Relaxed surfaces of HgGa2S4 (I-4)

Miller indices refer to the conventional cell with roughly a = 5.5 Å, c = 10.2 Å. A slab's termination, or an adsorbate's site, needn't be the most stable one. Unless it was free, the lattice is the bulk crystal's, which may come from another functional.

A (100) slab (8 Ga, 4 Hg and 16 S atoms), relaxed in r2SCAN+rVV10:
28
Lattice="5.4786 0 0 0 10.165 0 0 0 25.3594" pbc="T T F"
S 3.696 1.034 6.874
S 1.353 3.85 7.133
Ga 2.76 2.49 8.24
Hg 5.354 0.666 8.498
Ga 0.326 4.695 8.841
S 4.113 3.66 9.772
S 1.26 6.498 9.756
S 1.562 1.442 10.007
S 4.061 8.773 9.956
Ga 2.756 10.083 11.231
Ga 5.451 7.633 11.298
Hg 2.75 5.135 11.373
S 3.98 1.395 12.508
S 1.511 8.74 12.58
S 1.228 3.658 12.78
S 4.238 6.477 12.851
Hg 5.468 0.053 13.987
Ga 2.767 2.551 14.062
Ga 5.462 5 14.128
S 4.157 3.691 15.404
S 1.177 6.525 15.352
S 1.479 1.416 15.604
S 4.104 8.743 15.587
Ga 2.413 9.777 16.519
Hg 2.864 5.749 16.862
Ga 5.458 7.573 17.12
S 1.386 8.933 18.226
S 4.522 6.117 18.485

A (102) slab (12 Ga, 6 Hg and 24 S atoms), relaxed in r2SCAN+rVV10 with the first 14 atoms held:
42
Lattice="5.4786 0 0 0 14.9461 0 0 0 23.8066" pbc="T T F"
S 1.501 3.008 10.796
S 1.239 10.351 10.917
Ga 2.739 4.905 10.957
Ga 2.739 8.642 10.957
Hg 2.739 12.378 10.957
S 1.281 14.436 10.969
S 1.458 6.771 11.148
S 4.24 8.473 12.659
S 3.978 0.87 12.78
Hg 0 2.897 12.82
S 4.02 4.955 12.832
Ga 0 10.37 12.82
Ga 0 14.107 12.82
S 4.198 12.236 13.011
S 1.853 10.807 6.45
S 1.359 7.225 6.721
S 0.898 3.316 6.965
S 1.394 14.354 7.2
Ga 2.418 8.935 7.489
Ga 2.582 12.523 7.549
Hg 2.639 1.956 7.735
Hg 0.284 6.745 8.826
S 4.34 12.39 8.917
Ga 0.047 3.223 9.02
Ga 0.057 14.354 9.035
S 3.992 4.919 9.054
S 3.97 8.952 9.094
S 4.272 1.268 9.336
S 1.312 6.307 14.536
S 1.368 13.944 14.606
Ga 2.731 0.8 14.738
Ga 2.781 4.456 14.699
Hg 2.692 8.37 14.651
S 1.33 10.501 14.721
S 1.417 2.712 14.904
Ga 5.165 6.294 15.995
Ga 5.322 10.178 16.335
S 3.972 1.002 16.571
S 4.018 4.574 16.581
S 4.3 8.218 16.775
Hg 4.579 13.722 16.783
S 4.59 11.571 17.766

A (001) slab (12 Ga, 6 Hg and 24 S atoms), relaxed in r2SCAN+rVV10 with the first 16 atoms held:
42
Lattice="5.4786 0 0 0 10.9572 0 0 0 29.3875" pbc="T T F"
Ga 0 2.739 12.153
Ga 0 8.218 12.153
S 1.501 1.458 13.285
S 3.978 4.02 13.285
S 1.501 6.937 13.285
S 3.978 9.499 13.285
Hg 0 0 14.694
Ga 2.739 2.739 14.694
Hg 0 5.479 14.694
Ga 2.739 8.218 14.694
S 4.02 1.501 16.102
S 1.458 3.978 16.102
S 4.02 6.979 16.102
S 1.458 9.456 16.102
Ga 2.739 0 17.235
Ga 2.739 5.479 17.235
S 1.259 6.67 7.901
S 4.46 4.046 8.045
S 4.315 9.945 8.236
S 1.319 1.47 8.404
Ga 3.248 0.761 8.965
Ga 5.44 5.617 9.344
Hg 2.629 8.017 9.313
Hg 2.692 3.945 9.516
Ga 0.322 10.848 9.726
S 4.211 6.814 10.898
S 4.271 1.102 11.003
S 1.083 4.449 11.14
S 1.507 9.613 11.109
S 1.123 6.733 18.326
S 4.355 9.703 18.326
S 1.401 1.35 18.488
S 4.077 4.13 18.489
Hg 2.741 8.216 19.445
Ga 5.409 0.258 19.75
Ga 0.072 5.219 19.749
Hg 2.74 2.74 20.675
S 4.078 6.661 21.227
S 1.403 9.774 21.225
Ga 0.002 8.217 21.28
S 4.25 1.032 21.43
S 1.229 4.447 21.431

A (100) slab (12 Ga, 6 Hg and 24 S atoms), relaxed in r2SCAN+rVV10 with the first 18 atoms held:
42
Lattice="5.4786 0 0 0 10.165 0 0 0 30.838" pbc="T T F"
S 4.02 1.408 12.549
S 1.501 8.757 12.591
S 1.239 3.674 12.768
S 4.198 6.491 12.811
Hg 0 0 14.049
Ga 2.739 2.541 14.049
Ga 0 5.083 14.049
S 4.24 3.674 15.33
S 1.281 6.491 15.288
S 3.978 8.757 15.508
S 1.458 1.408 15.55
Ga 2.739 0 16.789
Hg 2.739 5.083 16.789
Ga 0 7.624 16.789
S 4.02 1.408 18.027
S 1.501 8.757 18.07
S 1.239 3.674 18.247
S 4.198 6.491 18.289
S 3.715 1.032 6.874
S 1.375 3.857 7.127
Ga 2.764 2.481 8.235
Hg 5.359 0.666 8.515
Ga 0.333 4.7 8.825
S 1.244 6.518 9.738
S 4.134 3.646 9.765
S 1.572 1.458 10.014
S 4.045 8.804 9.968
Hg 2.747 5.124 11.306
Ga 5.449 7.666 11.291
Ga 2.769 10.121 11.273
Hg 5.471 0.041 19.532
Ga 2.768 2.584 19.547
Ga 5.448 5.039 19.565
S 1.167 6.54 20.824
S 4.173 3.721 20.87
S 1.495 1.436 21.1
S 4.084 8.729 21.073
Ga 2.406 9.782 22.013
Hg 2.859 5.748 22.323
Ga 5.454 7.564 22.603
S 1.364 8.94 23.711
S 4.503 6.115 23.964
